Relaxed structures: P4/mmm K2PtCl4(201) on Pnma Cs2S(101)

2 cells of K2PtCl4(201) on 2 of Cs2S(101), with [10-2] along [010]; the film is strained by +0.2% and −3.7% in the plane and +1.1% along its normal. The learned potential PET-MAD placed the film on the substrate, for up to three pairs of terminations. DFT then relaxed up to 6 Å on each side of the interface, with the rest of the substrate held and the rest of the film rigid, and the same atoms of each slab alone.

The interface (56 Cl, 48 Cs, 28 K, 14 Pt and 24 S atoms), relaxed in r2SCAN+rVV10:
170
Lattice="10.7079 0 0 0 13.4236 0 0 0 53.76" pbc="T T F"
Cs 4.005 7.975 7.024
Cs 9.359 7.975 7.024
Cs 1.339 12.858 8.403
Cs 6.693 12.858 8.403
S 4.015 10.863 8.546
S 9.369 10.863 8.546
Cs 4.006 2.938 9.369
Cs 9.36 2.938 9.369
S 4.016 6.246 9.752
S 9.37 6.246 9.752
Cs 1.337 8.977 9.813
Cs 6.691 8.977 9.813
S 1.331 1.756 11.323
S 6.685 1.756 11.323
Cs 4.018 12.289 11.618
Cs 9.372 12.289 11.618
Cs 1.339 5.295 11.762
Cs 6.693 5.295 11.762
Cs 4.02 8.243 12.499
Cs 9.374 8.243 12.499
S 1.339 10.292 12.961
S 6.692 10.292 12.961
Cs 4.016 2.684 13.427
Cs 9.369 2.684 13.427
Cs 1.339 13.346 14.419
Cs 6.692 13.346 14.419
S 4.016 5.737 14.885
S 9.369 5.737 14.885
Cs 1.339 7.811 15.376
Cs 6.692 7.811 15.376
Cs 4.016 10.779 15.888
Cs 9.369 10.779 15.888
Cs 1.339 3.79 16.228
Cs 6.692 3.79 16.228
S 4.016 0.825 16.349
S 9.369 0.825 16.349
S 1.339 9.861 18.068
S 6.692 9.861 18.068
Cs 4.016 6.896 18.189
Cs 9.369 6.896 18.189
Cs 1.339 13.331 18.529
Cs 6.692 13.331 18.529
Cs 4.016 2.875 19.041
Cs 9.369 2.875 19.041
S 1.339 4.949 19.532
S 6.692 4.949 19.532
Cs 4.016 10.764 19.998
Cs 9.369 10.764 19.998
Cs 1.339 8.003 20.989
Cs 6.692 8.003 20.989
S 3.955 0.422 21.235
S 9.483 0.36 21.516
Cs 6.732 2.314 22.002
Cs 1.277 2.531 21.963
Cs 6.484 11.755 22.584
Cs 3.989 5.49 22.761
Cs 9.418 5.533 22.752
Cs 1.769 11.774 22.823
S 9.382 8.96 22.971
S 4.055 8.997 23.06
Cs 3.876 1.709 24.451
S 6.669 4.512 24.545
Cs 9.421 11.892 24.86
Cs 9.212 2.308 24.978
S 1.433 4.512 24.994
Cs 1.325 8.267 25.012
Cs 6.796 7.761 25.218
S 6.591 0.16 25.276
S 1.945 12.668 26.045
Cs 4.878 11.129 26.534
Cs 6.2 2.732 27.382
Cs 1.485 2.122 27.504
Cl 9.145 7.278 27.71
K 0.986 5.702 27.78
Cl 8.451 10.666 27.952
Cl 8.96 0.559 28.166
Cl 9.284 4.029 28.259
K 0.425 11.935 28.432
Pt 7.969 5.778 29.033
Pt 7.68 12.393 29.284
Cl 6.53 7.455 29.678
Cl 6.869 4.325 30.47
Cl 1.42 7.28 30.494
K 9.183 8.935 30.484
Cl 6.545 10.814 30.516
Cl 6.718 0.643 30.564
Cl 1.586 4.007 30.588
Cl 1.388 0.528 30.711
K 9.332 2.283 30.766
K 4.145 5.796 30.845
Cl 1.49 10.624 30.85
K 4.029 12.42 30.894
Pt 0.426 5.633 31.814
Pt 0.361 12.3 32.017
Cl 9.977 7.23 33.038
Cl 10.116 4.044 33.174
Cl 9.958 10.679 33.24
Cl 9.983 0.512 33.254
K 1.932 2.259 33.319
K 7.26 12.331 33.3
Cl 4.583 0.559 33.449
Cl 4.555 4.019 33.389
K 7.306 5.606 33.358
Cl 4.608 7.268 33.447
K 1.882 8.911 33.351
Cl 4.534 10.71 33.419
Pt 3.48 5.637 34.66
Pt 3.48 12.349 34.66
Cl 2.413 0.538 35.922
Cl 2.37 4.02 35.893
Cl 2.413 7.25 35.922
Cl 2.37 10.732 35.893
K 5.021 2.282 35.996
K 10.368 5.639 35.999
K 5.021 8.994 35.996
K 10.368 12.351 35.999
Cl 7.668 0.547 36.102
Cl 7.621 4.029 36.065
Cl 7.668 7.258 36.102
Cl 7.621 10.741 36.065
Pt 6.554 5.637 37.33
Pt 6.554 12.349 37.33
Cl 5.487 0.538 38.592
Cl 5.444 4.02 38.563
Cl 5.487 7.25 38.592
Cl 5.444 10.732 38.563
K 8.095 2.282 38.666
Cl 10.695 4.029 38.735
K 2.735 5.639 38.669
K 8.095 8.994 38.666
Cl 10.695 10.741 38.735
K 2.735 12.351 38.669
Cl 0.034 0.547 38.772
Cl 0.034 7.258 38.772
Pt 9.628 5.637 40
Pt 9.628 12.349 40
Cl 8.547 0.554 41.239
Cl 8.534 4.011 41.227
Cl 8.547 7.265 41.239
Cl 8.534 10.723 41.227
K 0.514 2.29 41.34
K 5.816 5.638 41.35
K 0.514 9.002 41.34
K 5.816 12.35 41.35
Cl 3.123 0.547 41.454
Cl 3.121 4.022 41.452
Cl 3.123 7.259 41.454
Cl 3.121 10.734 41.452
Pt 2.017 5.639 42.695
Pt 2.017 12.351 42.695
K 9.062 5.637 43.798
K 9.062 12.348 43.798
Cl 0.936 0.554 43.942
Cl 0.939 4.013 43.944
Cl 0.936 7.266 43.942
Cl 0.939 10.724 43.944
K 3.551 2.279 44.114
K 3.551 8.991 44.114
Cl 6.378 0.555 44.164
Cl 6.368 4.023 44.159
Cl 6.378 7.267 44.164
Cl 6.368 10.735 44.159
Pt 5.29 5.644 45.427
Pt 5.29 12.356 45.427
Cl 4.212 0.518 46.689
K 6.583 2.292 46.672
Cl 4.203 4.057 46.677
Cl 4.212 7.23 46.689
K 6.583 9.003 46.672
Cl 4.203 10.769 46.677

The strained slab of P4/mmm K2PtCl4(201) alone (56 Cl, 28 K and 14 Pt atoms), relaxed in r2SCAN+rVV10:
98
Lattice="10.7079 0 0 0 13.4236 0 0 0 32" pbc="T T F"
Cl 8.823 0.551 6.67
Cl 8.826 3.998 6.672
Cl 8.825 7.263 6.67
Cl 8.824 10.709 6.671
K 0.549 5.632 6.847
K 0.546 12.343 6.848
Pt 7.895 5.631 8.007
Pt 7.893 12.343 8.007
K 9.413 2.274 9.187
K 9.412 8.986 9.188
Cl 1.57 0.546 9.284
Cl 6.886 0.538 9.316
Cl 1.57 3.999 9.282
Cl 6.888 4.013 9.318
Cl 6.886 7.249 9.315
Cl 1.57 7.258 9.284
Cl 1.569 10.711 9.282
Cl 6.887 10.725 9.319
K 4.29 5.631 9.471
K 4.29 12.343 9.471
Pt 0.518 5.628 10.557
Pt 0.518 12.339 10.558
Cl 10.159 0.517 11.827
Cl 10.158 4.026 11.825
Cl 10.16 7.229 11.827
Cl 10.158 10.738 11.825
K 2.024 2.267 11.955
K 7.396 5.633 11.954
K 2.024 8.979 11.955
K 7.396 12.345 11.954
Cl 4.649 0.536 12.104
Cl 4.632 4.01 12.092
Cl 4.649 7.248 12.104
Cl 4.632 10.722 12.092
Pt 3.56 5.63 13.329
Pt 3.56 12.342 13.329
Cl 2.493 0.531 14.59
Cl 2.45 4.014 14.561
Cl 2.493 7.243 14.59
Cl 2.45 10.726 14.561
K 5.101 2.276 14.664
Cl 7.701 4.023 14.733
K 10.448 5.633 14.668
K 5.101 8.987 14.664
Cl 7.701 10.735 14.733
K 10.448 12.345 14.668
Cl 7.748 0.54 14.77
Cl 7.748 7.252 14.77
Pt 6.634 5.63 15.998
Pt 6.634 12.342 15.998
Cl 5.524 4.014 17.231
Cl 5.524 10.726 17.231
Cl 5.567 0.531 17.26
K 8.175 2.276 17.334
K 2.814 5.633 17.337
Cl 5.567 7.243 17.26
K 8.175 8.987 17.334
K 2.814 12.345 17.337
Cl 0.114 0.54 17.44
Cl 0.067 4.023 17.403
Cl 0.114 7.252 17.44
Cl 0.067 10.735 17.403
Pt 9.708 5.63 18.669
Pt 9.708 12.342 18.669
Cl 8.627 0.547 19.908
Cl 8.614 4.005 19.895
Cl 8.627 7.259 19.908
Cl 8.614 10.717 19.895
K 0.594 2.284 20.009
K 5.896 5.632 20.018
K 0.594 8.995 20.009
K 5.896 12.343 20.018
Cl 3.202 0.541 20.123
Cl 3.201 4.016 20.12
Cl 3.202 7.252 20.123
Cl 3.201 10.728 20.12
Pt 2.097 5.633 21.363
Pt 2.097 12.344 21.363
K 9.142 5.63 22.466
K 9.142 12.342 22.466
Cl 1.016 0.547 22.61
Cl 1.019 4.006 22.612
Cl 1.016 7.259 22.61
Cl 1.019 10.718 22.612
Cl 6.458 0.549 22.832
K 3.631 2.273 22.782
Cl 6.448 4.016 22.827
Cl 6.458 7.261 22.832
K 3.631 8.985 22.782
Cl 6.448 10.728 22.827
Pt 5.37 5.638 24.095
Pt 5.37 12.35 24.095
K 6.663 2.285 25.34
Cl 4.283 4.051 25.346
K 6.663 8.997 25.34
Cl 4.283 10.763 25.346
Cl 4.292 0.512 25.357
Cl 4.292 7.224 25.357

The interface (56 Cl, 48 Cs, 28 K, 14 Pt and 24 S atoms), relaxed in r2SCAN+rVV10:
170
Lattice="10.7079 0 0 0 13.4236 0 0 0 56" pbc="T T F"
Cs 3.983 7.417 7.101
Cs 9.337 7.417 7.101
S 1.305 6.746 8.984
S 6.659 6.746 8.984
Cs 4.017 3.935 9.289
Cs 9.371 3.935 9.289
Cs 4.015 13.295 10.029
Cs 9.369 13.295 10.029
S 1.328 2.057 10.645
S 6.682 2.057 10.645
Cs 4.008 8.142 11.046
Cs 9.362 8.142 11.046
Cs 1.34 5.18 12.076
Cs 6.694 5.18 12.076
S 4.013 11.073 12.642
S 9.367 11.073 12.642
Cs 1.338 13.075 13.056
Cs 6.692 13.075 13.056
Cs 4.019 2.621 13.57
Cs 9.373 2.621 13.57
Cs 1.339 9.133 13.884
Cs 6.692 9.133 13.884
S 4.016 6.168 14.004
S 9.369 6.168 14.004
S 1.339 1.781 15.723
S 6.692 1.781 15.723
Cs 4.016 12.239 15.844
Cs 9.369 12.239 15.844
Cs 1.339 5.251 16.184
Cs 6.692 5.251 16.184
Cs 4.016 8.218 16.696
Cs 9.369 8.218 16.696
S 1.339 10.292 17.187
S 6.692 10.292 17.187
Cs 4.016 2.684 17.653
Cs 9.369 2.684 17.653
Cs 1.339 13.346 18.645
Cs 6.692 13.346 18.645
S 4.016 5.737 19.111
S 9.369 5.737 19.111
Cs 1.339 7.811 19.602
Cs 6.692 7.811 19.602
Cs 4.016 10.779 20.114
Cs 9.369 10.779 20.114
Cs 1.339 3.79 20.454
Cs 6.692 3.79 20.454
S 4.016 0.825 20.575
S 9.369 0.825 20.575
S 1.339 9.861 22.294
S 6.692 9.861 22.294
Cs 4.105 6.817 22.398
Cs 9.315 6.868 22.551
Cs 1.375 13.328 22.812
Cs 6.684 13.397 22.832
Cs 9.377 2.891 23.27
Cs 3.97 2.897 23.356
S 6.678 4.821 23.69
S 1.323 4.923 23.723
Cs 9.307 10.762 24.129
Cs 4.252 10.796 24.56
Cs 1.525 8.023 24.932
Cs 6.61 7.747 25.412
S 9.364 0.367 25.591
S 3.804 0.514 25.707
Cs 1.076 2.558 26.372
Cs 6.748 2.47 26.452
S 9.52 8.889 26.933
Cs 1.298 11.72 26.928
S 3.939 8.819 27.547
Cs 7.98 11.872 28.058
Cs 1.139 6.822 28.164
Cl 9.389 4.573 29.015
Cs 7.407 7.717 29.279
Cl 9.794 1.469 29.893
K 2.744 9.879 30.139
Cl 0.08 11.526 30.192
K 1.314 3.383 30.569
Pt 8.806 3.319 30.876
Cl 0.121 8.328 30.853
Pt 9.472 10.097 31.449
Cl 7.817 5.17 31.862
Cl 8.055 11.837 31.99
Cl 2.775 1.744 32.674
Cl 8.262 2.058 32.732
Cl 2.688 5.062 32.724
Cl 8.184 8.664 32.73
K 10.705 13.392 32.675
Cl 2.923 11.731 32.772
Cl 3.121 8.452 32.907
K 5.449 3.408 32.974
K 5.589 10.236 33.072
K 10.41 6.535 33.166
Pt 1.76 3.355 34.05
Pt 1.915 10.074 34.062
Cl 0.763 1.689 35.336
Cl 0.846 8.46 35.347
Cl 0.737 11.677 35.26
K 3.368 13.39 35.448
Cl 6.01 1.715 35.532
Cl 0.772 4.92 35.473
K 3.415 6.69 35.466
K 8.786 10.076 35.53
K 8.736 3.29 35.588
Cl 6.085 4.977 35.554
Cl 6.072 8.439 35.572
Cl 6.11 11.716 35.618
Pt 4.984 3.356 36.815
Pt 4.984 10.067 36.815
Cl 3.875 1.739 38.047
Cl 3.875 8.451 38.047
K 6.525 0.001 38.15
Cl 3.917 4.968 38.076
K 6.525 6.712 38.15
Cl 3.917 11.68 38.076
Cl 9.126 1.748 38.219
K 1.165 3.358 38.154
Cl 9.126 8.46 38.219
K 1.165 10.07 38.154
Cl 9.172 4.977 38.256
Cl 9.172 11.689 38.256
Pt 8.059 3.356 39.484
Pt 8.059 10.067 39.484
Cl 6.949 1.739 40.717
Cl 6.992 4.968 40.746
Cl 6.949 8.451 40.717
Cl 6.992 11.68 40.746
K 9.6 0.001 40.82
K 4.239 3.358 40.823
K 9.6 6.712 40.82
K 4.239 10.07 40.823
Cl 1.492 1.748 40.889
Cl 1.539 4.977 40.926
Cl 1.492 8.46 40.889
Cl 1.539 11.689 40.926
Pt 0.425 3.356 42.154
Pt 0.425 10.067 42.154
Cl 10.039 1.73 43.381
Cl 10.052 4.984 43.394
Cl 10.039 8.442 43.381
Cl 10.052 11.696 43.394
K 2.019 0.009 43.495
K 7.321 3.357 43.504
K 2.019 6.721 43.495
K 7.321 10.069 43.504
Cl 4.626 1.741 43.606
Cl 4.627 4.978 43.609
Cl 4.626 8.453 43.606
Cl 4.627 11.689 43.609
Pt 3.522 3.358 44.849
Pt 3.522 10.069 44.849
K 10.567 3.355 45.952
K 10.567 10.067 45.952
Cl 2.443 1.731 46.098
Cl 2.44 4.984 46.096
Cl 2.443 8.443 46.098
Cl 2.44 11.696 46.096
Cl 7.873 1.741 46.313
Cl 7.883 4.986 46.318
K 5.056 6.71 46.268
Cl 7.873 8.453 46.313
Cl 7.883 11.697 46.318
K 5.056 13.421 46.268
Pt 6.795 3.363 47.581
Pt 6.795 10.075 47.581
K 8.088 0.01 48.825
Cl 5.707 1.776 48.831
Cl 5.717 4.949 48.843
K 8.088 6.722 48.825
Cl 5.707 8.488 48.831
Cl 5.717 11.661 48.843
